Relaxed structures: amorphous SiO2/HfO2 with an oxide layer of 75% Mo and 25% Ac

Each slab has the added oxide between SiO2 below and HfO2 above. Learned potentials melted, quenched and relaxed it. DFT then relaxed only its middle, for up to 12 steps.

A slab (Ac2Hf24Mo6O117Si24), relaxed in r2SCAN:
173
Lattice="10.5 0 0 0 10.5 0 0 0 31" pbc="T T F"
O 6.931 1.698 5.384
O 6.355 4.455 5.614
O 7.755 9.486 5.608
O 8.863 3.273 5.733
O 6.727 7.056 5.883
Si 7.271 3.165 6.028
O 9.401 7.14 5.971
Si 6.895 0.259 6.186
O 0.881 2.665 6.221
O 5.298 10.439 6.188
O 4.234 6.1 6.298
Si 8.002 7.991 6.27
Si 5.842 5.8 6.429
O 1.516 6.285 6.437
O 3.029 1.208 6.806
O 3.01 3.944 6.828
Si 10.006 3.238 6.87
Si 2.876 5.554 7.022
Si 10.464 6.344 6.977
Si 2.219 2.569 7.14
O 10.113 4.796 7.316
Si 4.367 0.51 7.391
O 7.133 3.147 7.641
O 7.339 0.576 7.744
O 8.03 8.326 7.854
O 6.109 5.636 8.016
O 9.803 2.257 8.189
O 5.075 1.674 8.294
O 10.271 7.116 8.401
O 4.183 9.731 8.353
Si 6.678 1.872 8.511
O 2.779 5.827 8.621
O 1.797 2.549 8.72
Si 8.895 7.682 9.059
Si 0.346 2.344 9.427
Si 6.609 6.176 9.474
O 8.214 6.301 9.577
Si 3.758 9.293 9.915
O 9.318 8.867 10.012
O 6.998 1.9 10.086
Si 2.705 6.312 10.148
O 3.552 7.692 10.115
O 6.232 7.608 10.204
O 0.407 1.009 10.286
O 10.35 3.57 10.346
O 6.019 5.011 10.366
O 2.344 9.894 10.405
O 1.277 6.507 10.905
O 3.456 5.145 11.001
O 5.016 9.684 10.973
Si 1.241 0.165 11.384
Si 4.914 4.685 11.461
Si 6.205 8.643 11.469
Si 6.821 2.508 11.594
Si 9.266 8.882 11.611
O 5.218 3.097 11.687
O 7.951 3.68 11.718
Si 9.605 3.579 11.798
O 7.682 9.261 11.875
O 10.477 9.829 12.11
Si 0.347 6.38 12.244
O 9.587 7.408 12.188
O 2.12 0.788 12.543
O 10.181 4.944 12.476
O 9.881 2.24 12.592
O 6.781 1.508 12.846
O 5.276 5.422 12.831
O 5.775 7.971 12.89
O 2.396 3.602 13.254
Ac 4.066 1.538 13.534
O 1.243 6.782 13.544
Si 5.244 6.725 13.757
O 3.762 7.087 14.247
Ac 8.843 1.369 14.435
Si 2.276 6.778 14.772
O 0.082 3.364 14.942
Mo 1.784 3.653 14.883
O 4.837 3.738 14.899
O 6.139 6.239 15.067
O 7.603 3.657 15.31
O 10.355 9.806 15.301
O 4.495 10.248 15.266
O 2.624 2.299 15.562
O 2.214 5.376 15.582
Mo 6.141 4.465 15.738
O 7.2 10.211 15.772
O 1.947 7.945 15.86
Mo 5.68 0.139 16.505
Mo 0.985 9.37 16.536
O 5.716 1.856 16.588
O 9.971 1.501 16.699
O 2.084 0.098 16.825
O 0.203 6.334 17.425
O 8.238 8.276 17.436
O 5.918 4.497 17.525
O 0.373 3.568 18.128
Mo 9.204 6.985 18.113
O 8.114 5.643 18.19
O 0.216 8.991 18.191
O 5.307 9.838 18.179
Mo 9.795 2.108 18.303
O 8.306 0.62 18.417
O 3.069 4.442 18.421
Hf 1.348 5.19 18.884
O 8.442 3.085 19.057
Hf 6.903 4.28 19.333
Hf 7.862 9.54 19.298
O 0.167 1.233 19.597
O 1.857 7.151 19.67
O 2.87 1.92 19.849
O 9.307 7.572 19.846
O 5.788 2.684 19.856
O 6.188 7.929 19.899
Hf 3.86 3.587 20.005
Hf 4.71 9.347 20.088
O 2.65 9.637 20.124
Hf 0.736 8.996 20.25
O 5.273 5.208 20.343
O 10.485 5.206 20.391
O 6.494 10.406 20.466
O 9.268 9.886 20.663
O 2.504 4.799 20.938
O 7.722 5.292 20.979
Hf 6.169 6.657 21.422
Hf 2.555 0.962 21.499
Hf 5.986 1.512 21.52
Hf 9.39 6.288 21.546
Hf 2.52 6.619 21.476
Hf 9.791 1.188 21.56
O 4.42 0.075 21.673
O 4.285 7.624 21.796
O 0.876 10.314 21.812
O 0.718 7.581 21.932
O 7.905 2.118 21.958
O 0.845 2.351 22.032
O 4.267 2.606 22.024
O 7.854 7.629 22.071
O 2.569 1.225 23.647
O 6.071 1.226 23.646
O 9.567 1.22 23.644
O 2.563 6.474 23.644
O 6.07 6.477 23.642
O 9.572 6.47 23.642
O 9.569 3.746 23.838
O 2.57 3.751 23.835
O 6.069 3.752 23.833
O 2.569 9.001 23.836
O 6.069 9.002 23.833
O 9.57 8.997 23.835
Hf 0.819 2.632 24.127
Hf 4.319 2.635 24.128
Hf 7.818 2.633 24.128
Hf 0.818 7.88 24.128
Hf 4.317 7.886 24.125
Hf 7.818 7.884 24.123
Hf 2.568 5.218 25.226
Hf 6.069 5.219 25.224
Hf 9.569 5.217 25.227
Hf 2.569 10.468 25.228
Hf 6.07 10.469 25.227
Hf 9.569 10.466 25.227
O 0.817 1.258 25.599
O 4.319 1.26 25.598
O 7.819 1.26 25.602
O 0.816 6.508 25.603
O 4.317 6.51 25.594
O 7.818 6.511 25.595
O 7.818 9.318 25.65
O 0.82 4.067 25.653
O 4.319 4.069 25.653
O 7.816 4.07 25.653
O 0.82 9.317 25.655
O 4.32 9.318 25.654

A slab (Ac2Hf24Mo6O117Si24), relaxed in r2SCAN:
173
Lattice="10.5 0 0 0 10.5 0 0 0 31" pbc="T T F"
O 0.493 5.216 5.307
O 2.573 7.153 5.495
O 10.473 7.84 5.75
O 10.097 2.412 5.91
Si 1.056 6.641 5.932
O 5.292 7.533 6.014
O 3.752 9.564 6.047
O 7.954 8.522 6.16
Si 0.107 3.94 6.299
Si 3.743 7.962 6.347
O 7.368 5.939 6.374
O 5.491 1.182 6.513
Si 6.806 7.455 6.63
O 10.063 10.273 6.637
Si 9.496 8.738 6.702
O 2.925 1.389 6.785
Si 4.159 0.345 6.939
O 8.011 1.134 7.047
Si 9.605 1.288 7.018
O 1.523 3.655 7.003
O 6.892 3.44 7.167
O 9.396 4.462 7.236
Si 6.64 1.864 7.444
Si 7.82 4.749 7.4
O 1.114 6.364 7.524
Si 2.595 2.684 7.676
O 3.295 7.754 7.911
O 3.906 3.559 7.995
O 6.683 7.696 8.242
O 9.544 8.254 8.263
O 10.08 1.79 8.512
O 5.128 5.672 8.463
O 4.412 10.347 8.475
Si 2.109 6.927 8.656
O 7.615 5.301 8.918
O 6.284 1.548 9.009
O 1.019 10.191 9
O 2.072 2.208 9.112
Si 4.027 4.717 9.116
Si 6.416 6.373 9.126
O 2.725 5.643 9.393
Si 0.089 8.895 9.352
Si 0.798 1.243 9.468
Si 5.491 0.312 9.633
O 1.215 7.779 9.707
O 6.689 9.807 10.109
O 9.478 9.421 10.374
O 4.288 4.015 10.53
O 6.171 6.657 10.716
O 4.739 0.786 10.972
O 0.488 1.255 11.039
Si 8.048 9.913 10.985
O 8.42 0.883 11.568
Si 3.759 4.187 12.08
Si 5.544 6.627 12.219
O 4.302 7.763 12.223
O 7.952 8.87 12.201
Si 9.914 1.068 12.291
O 2.284 4.631 12.409
Si 4.455 1.194 12.495
O 10.244 7.288 12.471
O 4.034 2.699 12.728
O 4.893 5.232 12.652
O 3.248 0.1 12.881
Si 9.405 8.547 12.902
O 10.163 10.049 13.067
O 10.035 2.351 13.191
Ac 0.036 4.785 13.347
O 6.53 7.086 13.391
O 5.656 0.837 13.541
Mo 3.527 8.88 13.466
O 2.083 8.321 14.242
O 8.467 5.51 14.283
Si 7.74 6.878 14.442
O 8.834 8.154 14.451
O 4.67 9.075 14.681
Mo 6.114 0.667 15.374
O 1.108 5.9 15.571
O 7.213 1.968 15.724
O 7.031 9.807 15.719
O 9.469 3.496 15.922
O 3.854 5.601 15.867
O 7.01 7.063 15.949
Ac 0.373 9.052 15.921
O 9.464 0.492 15.959
O 2.196 3.2 16.159
O 2.163 0.42 16.295
Mo 2.373 5.064 16.468
O 4.765 0.778 16.595
Mo 9.149 2.052 16.769
Si 1.867 1.855 17.028
O 4.476 8.767 17.233
O 9.384 7.6 17.371
O 0.36 1.956 17.624
Mo 7.697 7.261 17.599
Mo 3.577 10.088 17.736
O 2.037 9.147 18.136
O 8.093 2.099 18.215
O 2.276 5.477 18.184
O 2.852 1.729 18.311
O 7.368 5.711 18.382
O 6.962 8.575 18.534
O 4.033 10.202 19.511
O 9.078 0.224 19.993
O 1.163 3.781 20.098
O 8.99 3.771 20.065
O 3.664 3.856 20.078
O 3.683 7.223 20.053
O 1.071 7.255 20.126
O 6.529 0.336 20.161
O 6.469 3.682 20.189
O 8.576 7.264 20.177
O 1.449 0.278 20.264
Hf 7.797 2.017 20.305
Hf 2.386 2.183 20.259
Hf 2.434 5.518 20.341
Hf 2.349 8.884 20.325
Hf 7.788 5.312 20.398
Hf 7.821 9.205 20.394
O 3.929 1.841 21.528
Hf 5.115 0.212 21.57
Hf 10.402 0.279 21.593
Hf 5.03 3.715 21.559
Hf 10.329 3.753 21.62
Hf 10.206 7.255 21.621
Hf 4.842 7.242 21.715
O 9.182 1.981 21.815
O 3.836 9.079 21.82
O 3.842 5.502 21.936
O 9.156 5.479 21.912
O 6.368 5.698 21.853
O 6.401 8.853 21.885
O 9.188 9.061 21.897
O 1.178 5.511 22.04
O 6.412 1.989 22.083
O 1.204 2.071 22.06
O 1.174 8.95 22.052
O 0.037 0.256 23.715
O 5.286 0.259 23.719
O 0.038 3.757 23.711
O 5.286 3.763 23.722
O 0.035 7.256 23.712
O 5.285 7.259 23.722
O 2.566 0.255 23.919
O 7.816 0.255 23.906
O 2.567 3.754 23.916
O 7.816 3.755 23.907
O 2.566 7.257 23.917
O 7.813 7.253 23.913
Hf 1.453 2.005 24.201
Hf 6.701 2.005 24.197
Hf 1.454 5.505 24.197
Hf 6.699 5.503 24.205
Hf 1.452 9.004 24.2
Hf 6.701 9.005 24.199
Hf 4.04 0.255 25.307
Hf 9.287 0.253 25.297
Hf 4.039 3.755 25.308
Hf 9.289 3.752 25.296
Hf 4.039 7.255 25.309
Hf 9.29 7.251 25.298
O 0.084 2.008 25.671
O 2.893 2.005 25.733
O 5.336 2.008 25.674
O 8.143 2.003 25.72
O 0.085 5.502 25.669
O 2.893 5.506 25.728
O 5.336 5.506 25.683
O 8.144 5.501 25.726
O 0.085 9.001 25.672
O 2.895 9.006 25.732
O 5.338 9.008 25.678
O 8.144 9.006 25.721

A slab (Ac2Hf24Mo6O117Si24), relaxed in r2SCAN:
173
Lattice="10.5 0 0 0 10.5 0 0 0 31" pbc="T T F"
O 1.396 0.926 5.478
O 4.021 1.155 5.52
O 2.792 8.955 5.525
O 6.609 2.054 5.674
O 0.823 3.657 5.784
Si 2.76 0.124 5.939
O 9.337 1.757 5.926
O 4.731 3.863 6.049
O 4.261 6.503 5.976
Si 0.438 2.083 6.169
Si 5.057 2.26 6.207
O 1.676 6.366 6.373
Si 2.963 7.455 6.356
O 9.622 5.495 6.585
Si 7.914 2.068 6.679
Si 0.707 5.04 6.722
Si 5.08 5.308 6.774
O 6.716 5.609 6.786
O 8.079 3.522 7.383
Si 8.201 5.135 7.355
O 2.84 0.066 7.558
O 0.707 1.94 7.751
O 5.08 1.998 7.819
O 3.342 8.028 7.833
O 7.493 1.018 7.87
O 5.368 9.921 8.133
O 1.086 4.467 8.235
O 4.499 5.243 8.303
Si 3.788 9.513 8.326
Si 6.01 0.874 8.549
O 8.447 5.785 8.812
Si 0.792 3.009 8.954
O 9.778 2.903 9.621
O 5.597 7.254 9.744
Si 4.794 5.846 9.766
O 3.539 9.569 9.902
O 9.915 7.599 10.047
O 6.15 1.054 10.131
O 1.833 2.797 10.13
Si 8.961 6.299 10.25
O 5.694 4.649 10.354
O 3.555 6.024 10.817
O 7.074 9.235 10.854
O 8.655 0.877 11.028
Si 9.055 2.446 10.968
Si 6.472 7.741 11.049
O 1.149 9.487 10.975
O 7.705 6.713 11.136
Si 7.126 0.302 11.196
O 7.694 3.285 11.23
O 9.719 5.26 11.278
Si 0.288 8.159 11.293
Si 2.744 9.723 11.283
Si 6.246 3.869 11.603
O 1.313 6.943 11.616
O 3.107 0.564 12.016
O 5.204 2.688 12.043
Si 2.877 6.901 12.004
O 3.244 8.468 12.238
Ac 2.439 2.697 12.343
O 10.015 2.899 12.256
O 5.652 7.564 12.385
O 9.828 8.406 12.574
O 6.615 0.625 12.705
Si 9.888 4.491 12.687
O 6.352 4.816 12.918
O 0.821 4.746 13.419
O 2.973 6.138 13.458
Mo 5.612 1.954 13.83
O 8.784 4.783 13.832
Si 7.234 4.567 14.247
O 4.268 2.907 14.291
Si 1.596 5.89 14.359
O 0.736 7.239 14.433
Ac 5.516 8.566 14.412
Mo 9.782 8.518 14.471
O 6.994 2.935 14.575
O 8.012 8.518 14.571
O 5.09 0.48 14.677
O 2.468 1.014 14.703
O 10.345 10.068 14.705
O 6.726 5.59 15.366
O 1.897 5.291 15.779
Mo 3.133 0.479 16.149
O 3.689 9.25 16.295
O 9.836 8.046 16.441
O 5.605 7.51 16.61
O 4.391 1.518 16.887
O 8.312 3.724 16.905
Si 6.508 6.212 16.881
O 0.044 2.256 17.38
O 1.975 0.554 17.519
O 3.263 3.668 17.511
O 7.908 6.655 17.595
Mo 2.308 5.09 17.718
O 0.213 4.931 17.776
O 3.314 6.537 17.822
O 7.683 9.351 17.828
O 5.948 5.298 18.038
Mo 9.042 8.352 18.044
Mo 9.538 3.58 18.054
Hf 4.383 8.41 18.318
O 10.241 9.533 18.737
Hf 3.937 1.89 18.863
Hf 0.514 0.92 18.954
O 4.829 0.021 19.198
O 2.723 8.765 19.201
O 5.341 3.05 19.373
O 9.397 1.995 19.477
O 2.076 4.846 19.48
O 2.039 2.212 19.629
Hf 7.189 5.906 19.564
O 8.522 4.284 19.667
O 8.918 7.314 19.654
O 5.664 7.775 19.673
O 0.914 7.056 20.539
O 5.481 5.449 20.695
O 1.31 0.163 20.769
Hf 2.006 8.705 21.03
Hf 5.486 0.175 21.177
O 6.923 1.641 21.214
O 4.063 1.727 21.243
Hf 8.649 2.76 21.258
Hf 5.355 3.509 21.264
Hf 1.988 5.571 21.337
O 7.477 6.738 21.517
Hf 9.555 7.022 21.649
O 3.355 7.059 21.582
Hf 1.949 1.816 21.689
Hf 5.483 7.317 21.682
O 0.103 2.47 21.843
O 7.227 4.043 21.944
O 3.41 4.099 21.904
O 0.037 5.145 21.892
O 6.647 9.229 21.862
O 3.791 9.559 21.885
O 0.049 8.769 22.006
O 1.857 0.458 23.507
O 5.367 0.458 23.509
O 8.856 0.458 23.51
O 1.861 5.709 23.507
O 5.365 5.707 23.508
O 8.859 5.708 23.508
O 1.861 3.178 23.696
O 5.363 3.177 23.698
O 8.865 3.178 23.7
O 1.857 8.429 23.711
O 5.361 8.428 23.708
O 8.855 8.427 23.709
Hf 0.112 4.292 23.987
Hf 3.613 4.292 23.985
Hf 7.113 4.294 23.985
Hf 0.105 9.541 23.994
Hf 3.609 9.54 23.992
Hf 7.108 9.545 23.997
Hf 1.859 1.705 25.09
Hf 5.361 1.706 25.092
Hf 8.861 1.706 25.094
Hf 1.858 6.951 25.097
Hf 5.359 6.952 25.097
Hf 8.855 6.952 25.098
O 0.106 0.406 25.466
O 3.609 0.406 25.464
O 7.109 0.41 25.473
O 3.61 2.848 25.51
O 0.114 2.85 25.516
O 7.112 2.852 25.512
O 0.109 5.655 25.465
O 3.609 5.653 25.463
O 7.11 5.655 25.467
O 0.105 8.096 25.521
O 3.609 8.095 25.519
O 7.106 8.099 25.526

A slab (Ac2Hf24Mo6O117Si24), relaxed in r2SCAN:
173
Lattice="10.5 0 0 0 10.5 0 0 0 31" pbc="T T F"
O 1.267 0.123 5.451
O 6.557 0.323 5.646
O 2.345 2.781 5.623
O 0.49 7.967 5.556
O 9.202 10.196 5.692
O 3.813 0.568 5.763
O 9.549 5.747 5.944
Si 0.176 9.542 6.023
Si 2.338 1.19 6.081
O 1.743 5.409 6.109
O 5.148 8.707 6.052
O 7.135 4.186 6.269
O 4.388 4.452 6.336
Si 0.481 6.482 6.341
Si 5.132 10.328 6.309
O 7.004 6.656 6.365
Si 2.765 4.144 6.478
Si 8.097 5.47 6.645
Si 7.849 10.387 6.576
Si 6.256 7.944 6.984
Si 5.749 4.013 7.16
O 7.51 8.94 7.247
O 0.181 9.492 7.638
O 1.971 1.234 7.664
O 5.652 2.505 7.714
O 7.8 0.941 7.838
O 5.297 0.058 7.934
O 0.517 6.892 7.915
O 2.685 3.723 8.049
O 8.501 5.274 8.22
O 5.387 7.601 8.314
Si 6.307 1.23 8.485
O 5.978 4.854 8.55
Si 0.326 8.301 8.706
Si 2.272 2.344 8.794
Si 7.341 5.157 9.371
O 9.415 8.13 9.485
O 3.451 1.704 9.727
Si 5.036 7.966 9.829
O 1.312 8.749 9.829
O 1.195 2.919 9.869
O 3.801 9.004 9.872
O 6.472 1.294 10.085
O 7.399 6.585 10.121
O 7.522 4.083 10.56
O 4.502 6.633 10.62
O 6.176 8.781 10.612
Si 8.783 7.267 10.67
Si 2.51 9.039 10.812
O 2.427 5.101 11.183
O 9.767 6.094 11.177
Si 3.303 1.325 11.31
Si 1.642 3.655 11.269
O 2.375 10.497 11.474
Si 6.299 1.186 11.71
Si 3.309 6.359 11.684
O 2.483 7.78 11.869
O 8.371 8.21 11.921
O 4.716 1.05 11.99
O 2.625 2.608 12.022
O 0.306 3.848 12.094
Si 6.87 8.8 12.074
Si 7.27 4.053 12.179
O 6.864 2.511 12.445
O 6.964 10.38 12.419
Si 9.985 5.178 12.525
O 6.134 5.105 12.668
O 8.567 4.544 12.997
O 6.022 7.815 13.06
O 3.903 6.189 13.202
Si 5.526 6.33 13.537
O 0.292 6 13.602
O 10.02 0.662 13.81
O 1.924 9.901 14.12
O 1.874 2.155 14.677
Mo 0.807 0.512 14.868
Ac 1.465 7.484 14.854
O 8.507 7.424 15.027
O 4.353 3.527 15.126
O 5.736 6.208 15.139
Mo 2.795 3.368 15.732
O 3.744 7.739 15.881
O 2.089 5.024 16.079
O 0.321 9.627 16.132
O 5.633 10.171 16.2
O 0.255 1.675 16.498
O 10.279 6.144 16.613
Mo 8.583 6.864 16.628
Mo 5.009 6.951 16.762
O 7.729 5.371 17.035
O 6.711 7.873 17.154
O 2.826 2.589 17.31
O 4.375 5.591 17.578
O 1.664 7.624 17.588
Mo 6.05 9.753 17.768
Hf 1.291 5.706 18.028
O 9.197 8.044 17.996
O 7.596 0.096 18.081
O 1.8 0.33 18.105
Mo 0.88 1.96 18.142
Hf 0.583 9.134 18.108
O 0.558 3.786 18.16
O 4.647 8.129 18.411
O 4.85 0.252 18.694
O 9.851 1.555 18.999
Ac 8.622 4.005 19.055
O 10.302 6.078 19.45
O 2.342 5.923 19.79
O 1.883 2.092 19.866
O 7.556 5.965 19.901
O 1.952 9.113 19.867
O 9.931 9.362 19.875
O 7.387 2.112 19.954
O 7.305 9.06 20.003
Hf 3.313 0.51 20.064
Hf 8.402 0.384 20.168
Hf 8.821 7.511 20.153
Hf 3.475 7.645 20.152
O 5.294 4.149 20.835
O 4.267 9.413 20.928
O 10.241 3.952 21.045
O 4.472 1.558 21.143
O 5.056 7.131 21.248
Hf 0.977 5.68 21.389
O 10.016 0.681 21.54
Hf 6.14 2.473 21.489
Hf 6.371 5.605 21.499
Hf 0.835 2.379 21.583
O 10.209 7.455 21.623
Hf 6.095 9.002 21.597
Hf 0.75 9.329 21.551
O 2.099 0.414 21.93
O 7.195 0.364 21.898
O 2.246 7.491 21.93
O 7.526 7.506 22.01
O 2.063 4.021 22.052
O 7.53 3.992 22.069
O 1.012 2.23 23.641
O 6.258 2.236 23.646
O 1.003 5.734 23.645
O 6.255 5.73 23.631
O 1.005 9.225 23.647
O 6.258 9.226 23.64
O 3.536 2.228 23.84
O 8.785 2.232 23.834
O 3.529 5.73 23.833
O 8.783 5.733 23.844
O 3.533 9.228 23.834
O 8.784 9.233 23.847
Hf 2.421 0.478 24.126
Hf 7.672 0.482 24.13
Hf 2.42 3.979 24.124
Hf 7.668 3.983 24.125
Hf 2.415 7.479 24.128
Hf 7.671 7.481 24.125
Hf 5.004 2.23 25.229
Hf 10.255 2.232 25.224
Hf 5.006 5.729 25.216
Hf 10.254 5.731 25.232
Hf 5.004 9.227 25.222
Hf 10.256 9.231 25.234
O 1.049 0.481 25.597
O 6.297 0.479 25.598
O 1.048 3.983 25.596
O 6.298 3.986 25.597
O 1.048 7.482 25.606
O 3.857 7.479 25.649
O 6.297 7.476 25.593
O 3.858 0.477 25.653
O 9.109 0.488 25.658
O 3.857 3.981 25.65
O 9.107 3.98 25.654
O 9.106 7.482 25.659

A slab (Ac2Hf24Mo6O117Si24), relaxed in r2SCAN:
173
Lattice="10.5 0 0 0 10.5 0 0 0 31" pbc="T T F"
O 7.506 3.908 5.306
O 5.923 6.235 5.496
O 10.264 2.8 5.583
Si 8.931 3.667 6.092
O 4.933 3.802 6.139
Si 6.281 4.722 6.067
O 3.517 6.931 6.125
O 5.306 8.948 6.138
O 1.143 0.468 6.214
O 2.437 2.69 6.22
O 4.754 1.205 6.431
O 9.44 5.187 6.402
Si 5.055 7.336 6.361
Si 0.943 2.064 6.499
O 1.452 8.335 6.62
Si 3.985 2.627 6.768
O 1.377 5.684 6.945
Si 2.263 7.018 7.128
Si 4.836 10.209 7.096
Si 1.723 9.815 7.199
O 8.547 2.899 7.475
O 3.308 9.922 7.524
O 6.855 5.044 7.557
Si 10.419 5.594 7.623
O 5.298 7.05 7.949
O 0.447 2.175 8.069
O 3.798 2.827 8.373
O 10.167 6.987 8.4
O 5.816 10.239 8.402
Si 6.586 6.3 8.541
O 7.691 7.498 8.606
O 1.031 9.946 8.62
Si 9.658 3 8.654
O 2.628 7.058 8.708
O 10.247 4.505 8.806
Si 9.074 7.553 9.448
Si 5.96 0.286 9.925
Si 4.168 2.65 9.931
O 5.587 1.871 9.956
O 8.841 2.728 10.009
O 6.537 5.638 10.008
O 9.613 8.954 9.969
Si 0.626 9.517 10.097
Si 2.647 7.147 10.311
O 7.439 0.092 10.596
O 4.269 4.104 10.652
O 4.21 7.356 10.75
O 1.691 8.413 10.672
O 3.065 1.805 10.799
O 8.815 6.69 10.8
O 0.513 0.411 10.887
O 4.964 10.033 10.964
O 2.264 5.742 11.112
Si 7.487 5.933 11.284
Si 8.602 3.09 11.578
Si 3.357 4.739 11.853
O 8.004 4.553 11.951
Si 7.701 0.506 12.171
O 7.486 2.119 12.22
O 10.052 2.691 12.199
Si 4.879 7.154 12.207
Si 0.063 1.132 12.256
O 6.495 6.785 12.283
Si 2.888 1.817 12.44
Si 4.989 10.062 12.609
O 9.226 0.275 12.711
O 2.923 3.445 12.753
O 4.239 5.761 12.814
O 0.13 8.237 12.83
O 4.031 0.809 13.047
O 1.482 1.24 13.034
O 4.613 8.52 13.027
O 6.543 10.316 13.058
O 8.748 6.578 14.084
Mo 10.094 7.683 14.337
Ac 6.667 5.338 15.032
O 0.957 6.986 15.194
O 9.461 9.183 15.312
O 8.694 3.972 15.395
O 10.241 1.623 15.482
O 4.965 3.673 15.473
O 4.966 9.499 15.484
O 1.183 4.105 15.584
O 1.603 9.998 16.027
Mo 10.207 3.43 16.154
O 4.963 6.8 16.226
Mo 10.492 10.45 16.224
O 7.705 6.587 16.85
Mo 4.989 8.511 16.858
O 4.699 1.361 17.001
Mo 4.852 3.036 17.137
O 10.148 5.385 17.166
Ac 2.093 6.22 17.371
O 3.395 8.582 17.74
O 6.466 3.645 17.762
O 3.358 3.883 17.827
O 10.17 7.851 17.844
O 6.453 8.925 17.787
O 10.214 3.013 17.859
O 10.136 10.483 17.909
Mo 8.998 6.497 17.994
O 8.746 5.152 19.399
O 1.658 7.538 19.489
O 8.295 7.557 19.49
O 4.91 2.401 19.551
O 1.481 4.945 19.565
O 1.512 2.409 19.728
O 4.978 7.617 19.659
O 1.518 10.069 19.748
O 4.94 10.131 19.725
O 8.437 2.573 19.783
O 4.951 4.889 19.822
Hf 10.269 9.013 19.832
O 8.444 10.072 19.803
Hf 6.611 3.541 19.922
Hf 10.285 3.496 19.97
Hf 3.207 3.589 20.01
Hf 3.256 8.832 19.97
Hf 6.642 8.904 19.957
Hf 1.488 6.27 21.149
Hf 1.501 0.986 21.22
Hf 4.935 0.991 21.198
Hf 8.436 1.037 21.211
Hf 4.985 6.304 21.202
Hf 8.475 6.284 21.217
O 10.22 7.434 21.18
O 6.633 2.137 21.411
O 10.23 2.103 21.45
O 6.763 7.426 21.447
O 3.253 2.147 21.483
O 6.891 4.856 21.532
O 3.217 7.406 21.464
O 3.133 4.87 21.631
O 10.207 4.868 21.589
O 10.245 10.105 21.62
O 3.226 10.107 21.659
O 6.681 10.131 21.656
O 1.475 0.758 23.318
O 4.976 0.762 23.318
O 8.476 0.757 23.319
O 1.474 6.005 23.302
O 4.972 6.009 23.301
O 8.478 6.006 23.305
O 1.475 3.476 23.503
O 4.977 3.48 23.505
O 8.479 3.476 23.5
O 1.474 8.731 23.509
O 4.976 8.734 23.512
O 8.474 8.73 23.509
Hf 3.225 4.592 23.783
Hf 6.729 4.592 23.781
Hf 10.227 4.593 23.784
Hf 3.225 9.844 23.8
Hf 6.726 9.846 23.802
Hf 10.225 9.845 23.801
Hf 1.476 2.008 24.9
Hf 4.977 2.01 24.9
Hf 8.478 2.01 24.899
Hf 1.474 7.251 24.891
Hf 4.975 7.252 24.891
Hf 8.475 7.254 24.892
O 3.227 0.71 25.276
O 6.727 0.712 25.277
O 10.229 0.711 25.277
O 3.225 3.153 25.316
O 6.729 3.155 25.315
O 10.226 3.155 25.318
O 3.224 5.955 25.259
O 6.724 5.957 25.255
O 10.228 5.956 25.261
O 3.223 8.396 25.32
O 6.726 8.398 25.324
O 10.223 8.398 25.322
